Relaxed structures: amorphous Fe67Ta20Co13

A learned potential made each cell by melting and quenching, and DFT then relaxed it at 0 K.

A cell of the glass, with its volume free (Co13Fe65Ta19), relaxed in r2SCAN:
97
Lattice="10.7891 0 0 0 10.7891 0 0 0 10.7891" pbc="T T T"
Fe 3.288 5.248 0.007
Ta 0.037 0.422 0.215
Ta 2.998 0.909 0.518
Fe 0.601 2.947 0.652
Fe 7.037 2.87 0.733
Co 8.933 9.177 0.777
Fe 9.505 4.411 1.131
Fe 5.28 6.819 1.158
Fe 0.514 8.349 1.212
Fe 7.385 5.604 1.349
Fe 2.889 7.553 1.278
Fe 4.598 9.644 1.261
Fe 0.86 5.615 1.717
Fe 5.148 4.408 1.775
Ta 2.672 3.41 1.988
Fe 6.992 0.253 2.059
Fe 5.143 1.842 2.115
Ta 9.142 1.939 2.171
Fe 2.097 9.838 2.236
Fe 1.057 1.211 2.447
Ta 7.144 8.417 2.499
Fe 9.683 7.158 2.569
Fe 3.381 5.781 2.753
Ta 9.944 9.943 2.811
Fe 6.884 3.399 3.012
Fe 0.18 3.506 3.138
Fe 4.34 8.064 3.094
Fe 3.395 0.78 3.275
Ta 8.841 4.884 3.568
Ta 1.518 7.727 3.562
Fe 5.344 10.214 3.639
Ta 5.949 5.983 3.796
Co 10.484 1.122 4.336
Ta 4.292 3.518 4.304
Fe 1.895 2.383 4.409
Fe 6.112 1.557 4.49
Co 7.917 10.66 4.463
Fe 1.885 5.029 4.584
Fe 8.268 7.6 4.575
Fe 8.472 2.468 4.719
Co 1.475 10.414 4.664
Fe 10.555 6.313 4.76
Co 3.478 9.272 4.886
Co 3.665 6.708 5.027
Co 10.163 9.045 5.036
Fe 5.963 8.297 5.091
Fe 6.742 3.976 5.404
Fe 3.616 1.219 5.594
Ta 10.652 3.38 5.751
Fe 8.703 5.132 6.044
Fe 1.562 7.85 6.166
Co 4.688 5.11 6.31
Fe 9.574 0.961 6.382
Ta 5.5 10.469 6.35
Fe 6.807 6.558 6.525
Fe 1.341 1.217 6.57
Fe 8.128 9.735 6.63
Fe 5.249 2.673 6.707
Fe 9.381 7.535 6.664
Fe 7.352 1.624 6.781
Ta 2.528 3.422 6.859
Co 0.302 5.47 6.922
Fe 4.141 8.027 6.993
Fe 2.832 10.161 6.96
Ta 0.117 9.79 7.337
Fe 8.992 3.218 7.828
Fe 6.821 4.44 7.844
Fe 6.325 8.438 7.939
Ta 2.557 5.968 7.984
Co 8.925 5.878 8.269
Fe 5.136 6.207 8.324
Fe 0.092 7.232 8.41
Ta 4.125 1.398 8.5
Fe 0.287 2.062 8.526
Fe 2.174 8.492 8.487
Fe 9.045 0.603 8.608
Fe 4.381 3.962 8.605
Fe 6.713 10.756 8.617
Fe 8.633 8.688 8.81
Fe 1.792 0.232 9.013
Fe 4.308 9.807 9.142
Fe 6.807 2.365 9.184
Ta 0.188 4.614 9.431
Fe 7.092 6.669 9.536
Fe 2.363 3.143 9.738
Fe 0.053 9.079 9.789
Fe 4.116 7.575 9.922
Fe 8.187 4.467 9.953
Co 9.329 2.464 10.26
Fe 5.818 4.834 10.284
Fe 1.464 6.883 10.305
Ta 6.596 8.957 10.569
Fe 8.095 0.458 10.734
Fe 5.635 0.692 10.722
Co 2.331 9.321 10.657
Co 4.568 2.894 10.753
Ta 9.385 6.885 10.763

A cell of the glass, with its volume free (Co13Fe69Ta21), relaxed in r2SCAN:
103
Lattice="11.0155 0 0 0 11.0155 0 0 0 11.0155" pbc="T T T"
Ta 1.325 4.381 0.147
Fe 1.15 0 0.155
Fe 1.868 7.033 0.334
Fe 6.584 3.196 0.664
Ta 5.539 5.483 0.701
Co 2.687 9.275 0.73
Fe 3.936 3.215 0.788
Fe 4.284 7.649 1.078
Ta 0.041 8.798 1.056
Fe 8.574 1.755 1.173
Fe 6.272 0.821 1.336
Ta 3.719 0.491 1.386
Fe 1.598 1.932 1.498
Ta 8.293 9.784 1.497
Fe 9.128 7.241 1.578
Fe 10.446 0.502 1.823
Co 10.643 3.28 1.753
Fe 3.208 5.446 1.953
Ta 8.487 4.607 2.185
Fe 5.858 9.466 2.233
Fe 0.334 5.912 2.25
Fe 6.886 7.152 2.355
Co 1.404 10.468 2.625
Fe 1.964 3.765 2.941
Ta 2.079 7.714 2.88
Fe 4.346 2.61 3.021
Fe 5.9 4.566 3.021
Fe 6.968 2.39 3.061
Fe 3.698 9.541 3.264
Fe 9.327 2.21 3.442
Fe 4.698 6.87 3.376
Fe 10.654 8.567 3.477
Fe 7.659 0.098 3.658
Co 0.633 1.916 3.712
Fe 8.295 8.695 3.743
Fe 5.3 0.425 3.82
Fe 9.393 6.432 3.836
Fe 2.714 0.94 3.888
Fe 10.812 4.413 4.14
Fe 2.207 5.697 4.539
Ta 10.22 10.96 4.541
Fe 4.126 4.386 4.56
Fe 7.15 6.069 4.588
Co 8.273 3.949 4.744
Co 1.603 9.545 4.84
Ta 6.07 8.704 4.863
Fe 6.086 3.048 5.131
Fe 0.335 7.009 5.16
Co 3.3 7.839 5.198
Co 4.178 1.921 5.592
Ta 2.049 3.249 5.619
Fe 8.072 1.62 5.655
Fe 10.405 2.594 5.668
Co 5.017 6.121 5.726
Ta 3.805 10.432 5.737
Fe 8.301 10.232 6.002
Fe 1.309 0.714 6.118
Ta 8.992 7.901 6.07
Fe 9.425 5.343 6.258
Fe 6.152 10.991 6.254
Fe 0.764 5.159 6.744
Fe 0.085 9.495 6.678
Fe 6.908 6.968 6.768
Fe 6.995 4.588 6.851
Fe 1.778 7.732 7.006
Fe 4.559 3.945 7.124
Fe 4.652 8.287 7.091
Fe 10.05 0.724 7.232
Fe 3.19 5.882 7.205
Ta 6.159 2.12 7.708
Fe 2.459 9.881 7.656
Fe 0.672 2.591 7.824
Ta 8.969 3.148 7.827
Ta 3.275 1.546 7.881
Fe 10.631 7.106 7.876
Fe 7.904 0.356 8.097
Ta 6.86 8.796 8.338
Co 9.383 9.418 8.322
Co 4.984 10.529 8.378
Fe 2.377 3.991 8.549
Ta 5.49 6.088 8.612
Fe 0.899 0.334 8.715
Ta 8.489 6.137 8.658
Co 10.725 4.623 8.847
Fe 1.508 6.239 9.057
Co 6.87 4.04 9.389
Ta 3.626 8.099 9.396
Ta 0.801 8.852 9.414
Fe 4.549 3.589 9.543
Fe 3.095 10.728 9.821
Fe 7.772 1.88 9.961
Fe 5.201 1.299 10.133
Fe 2.418 2.036 10.23
Ta 10.669 2.052 10.331
Fe 3.472 5.582 10.288
Fe 9.015 8.295 10.323
Fe 7.348 10.501 10.303
Fe 9.745 10.712 10.333
Fe 9.172 4.023 10.618
Fe 10.478 6.329 10.732
Fe 6.644 7.936 10.93
Fe 5.148 9.812 10.896
Fe 7.837 5.889 11.012

A cell of the glass, with its volume free (Co13Fe65Ta19), relaxed in r2SCAN:
97
Lattice="10.7941 0 0 0 10.7941 0 0 0 10.7941" pbc="T T T"
Ta 6.661 0.478 0.271
Fe 7.241 8.619 0.334
Fe 8.636 4.215 0.417
Fe 7.977 6.456 0.395
Ta 9.317 1.656 0.506
Co 4.982 2.573 0.477
Co 6.348 4.644 0.513
Co 4.057 5.088 0.476
Fe 0.476 10.504 0.528
Fe 5.052 9.15 0.582
Ta 1.459 5.994 0.727
Fe 3.43 7.446 0.659
Fe 0.144 3.878 0.805
Fe 9.994 8.032 0.77
Fe 2.744 9.704 0.769
Co 2.667 1.238 1.008
Fe 2.551 3.551 1.49
Fe 8.386 10.351 1.773
Fe 7.038 2.661 1.878
Fe 9.987 5.922 2.049
Ta 5.735 6.871 1.963
Fe 4.694 0.662 2.249
Fe 1.381 8.149 2.157
Fe 0.566 1.856 2.468
Fe 9.349 3.554 2.609
Fe 7.619 5.226 2.585
Fe 8.421 7.779 2.566
Fe 6.438 9.306 2.559
Co 3.246 6.047 2.681
Ta 4.992 4.084 2.79
Ta 10.454 9.837 2.792
Ta 3.8 8.804 3.014
Fe 2.073 10.786 2.998
Co 8.989 1.325 3.284
Fe 0.885 4.194 3.33
Co 3.1 2.172 3.38
Fe 6.768 0.815 3.538
Fe 1.379 6.442 4.092
Co 10.142 7.902 4.23
Fe 7.19 7 4.404
Ta 7.338 3.631 4.56
Fe 5.303 2.154 4.743
Fe 10.078 2.88 4.744
Ta 9.512 5.547 4.715
Ta 8.161 9.689 4.717
Fe 5.558 9.755 4.668
Fe 10.74 0.476 4.772
Ta 3.024 4.422 4.771
Fe 3.623 0.331 4.929
Ta 4.714 6.835 4.877
Ta 1.747 8.886 5.009
Fe 1.593 2.106 5.098
Fe 8.206 1.331 5.809
Fe 5.161 4.549 6.103
Co 0.339 7.123 6.309
Fe 8.779 7.701 6.3
Fe 4.033 8.97 6.37
Ta 0.808 4.323 6.511
Fe 6.446 8.379 6.546
Fe 10.38 9.636 6.473
Fe 1.72 0.209 6.607
Fe 6.02 0.393 6.561
Fe 7.217 5.715 6.59
Fe 2.698 6.692 6.622
Fe 8.833 3.688 6.731
Fe 10.344 1.711 6.828
Ta 3.851 2.357 6.806
Fe 6.645 2.928 7.191
Co 8.255 9.863 7.442
Fe 9.535 5.82 7.602
Fe 5.077 6.646 7.639
Co 3.058 4.576 7.659
Fe 1.618 8.869 7.729
Fe 3.846 0.116 7.823
Fe 1.536 2.198 8.025
Co 10.118 8.138 8.394
Fe 8.113 1.17 8.479
Fe 1.033 6.277 8.472
Fe 10.594 0.382 8.738
Fe 7.759 7.513 8.706
Fe 5.588 1.527 8.813
Fe 6.25 9.733 8.825
Ta 9.995 3.363 8.961
Ta 5.142 4.226 9.009
Fe 7.658 5.05 8.982
Ta 3.761 8.653 9.079
Fe 3.23 6.203 9.343
Fe 2.027 0.035 9.403
Fe 3.31 2.415 9.597
Fe 1.674 4.203 9.619
Ta 8.978 9.787 9.935
Co 7.215 2.823 9.952
Fe 10.028 5.999 10.051
Fe 5.638 6.816 10.076
Fe 1.12 8.328 10.076
Fe 4.265 0.273 10.284
Fe 0.975 1.993 10.499

A cell of the glass, with its volume free (Co13Fe69Ta21), relaxed in r2SCAN:
103
Lattice="11.0218 0 0 0 11.0218 0 0 0 11.0218" pbc="T T T"
Co 0.899 0.325 0.039
Fe 2.65 9.764 0.015
Co 4.872 10.723 0.086
Fe 7.38 0.562 0.348
Co 9.404 3.065 0.362
Ta 4.609 7.77 0.447
Fe 5.375 2.503 0.528
Ta 2.047 5.746 0.539
Ta 0.147 8.775 0.51
Fe 5.042 4.996 0.621
Fe 3.164 1.112 0.856
Fe 10.506 5.421 1.007
Ta 0.99 2.59 1.144
Co 8.468 9.431 1.14
Ta 7.9 5.007 1.382
Fe 6.891 7.345 1.411
Fe 2.482 8.118 1.598
Ta 9.886 0.661 1.705
Fe 6.152 9.645 1.725
Fe 3.418 3.935 1.937
Fe 7.641 2.359 2.003
Fe 9.224 7.368 2.005
Fe 5.476 0.965 2.212
Fe 3.775 10.096 2.216
Fe 1.367 10.535 2.374
Fe 9.979 3.348 2.565
Co 7.734 0.069 2.927
Fe 3.315 6.288 2.886
Co 10.097 9.492 2.911
Co 5.541 3.287 2.965
Fe 5.581 5.588 2.952
Ta 0.664 7.249 3.023
Ta 3.152 1.808 3.241
Ta 1.299 4.385 3.436
Fe 9.786 5.601 3.47
Fe 5.37 8.056 3.471
Fe 7.723 8.823 3.452
Fe 7.937 4.021 3.83
Co 7.519 6.509 3.787
Fe 0.478 1.436 3.857
Fe 3.066 8.612 3.992
Fe 5.237 10.467 4.072
Fe 9.101 1.824 4.181
Fe 3.709 4.369 4.452
Ta 6.653 1.713 4.613
Fe 0.814 9.285 4.57
Fe 9.434 7.832 4.845
Fe 2.869 10.871 4.846
Fe 10.347 3.818 4.977
Ta 9.536 10.567 5.128
Fe 6.09 4.343 5.282
Fe 5.053 6.54 5.337
Co 4.366 2.344 5.426
Ta 2.462 6.573 5.382
Fe 10.998 6.191 5.543
Fe 7.072 9.93 5.486
Fe 1.992 2.172 5.645
Fe 8.602 5.571 5.705
Fe 4.72 8.928 6.046
Fe 7.103 7.609 6.07
Fe 8.285 3.291 6.208
Fe 1.423 4.313 6.246
Fe 0.873 0.04 6.251
Fe 10.412 1.954 6.321
Fe 5.256 0.459 6.492
Fe 7.945 0.909 6.706
Fe 10.829 8.819 6.703
Fe 2.33 8.993 6.676
Fe 4.269 4.762 6.913
Fe 3.064 0.273 7.255
Fe 6.155 2.708 7.284
Co 3.64 7.158 7.529
Fe 10.36 4.606 7.616
Fe 9.319 6.838 7.594
Fe 0.968 6.963 7.582
Fe 8.513 9.189 7.577
Fe 3.511 2.627 7.669
Fe 10.013 0.069 7.841
Ta 6.987 5.208 7.761
Fe 6.337 9.929 7.768
Ta 1.016 2.092 8.341
Co 9.111 2.639 8.301
Fe 6.334 7.652 8.519
Ta 2.133 5.03 8.577
Ta 1.17 10.098 8.841
Ta 4.15 9.293 8.851
Fe 7.866 0.6 8.97
Co 10.497 8.401 9.02
Ta 5.339 1.091 9.144
Fe 5.103 3.924 9.137
Fe 4.315 6.162 9.503
Co 2.931 0.677 9.574
Fe 2.156 7.715 9.698
Fe 9.034 4.971 9.777
Fe 0.009 6.279 9.751
Fe 10.123 1.396 10.027
Fe 0.208 3.879 10.037
Ta 7.308 3.104 10.075
Fe 6.659 5.918 10.206
Fe 6.728 9.511 10.179
Fe 9.393 10.165 10.169
Ta 8.571 7.492 10.291
Ta 3.074 3.195 10.393
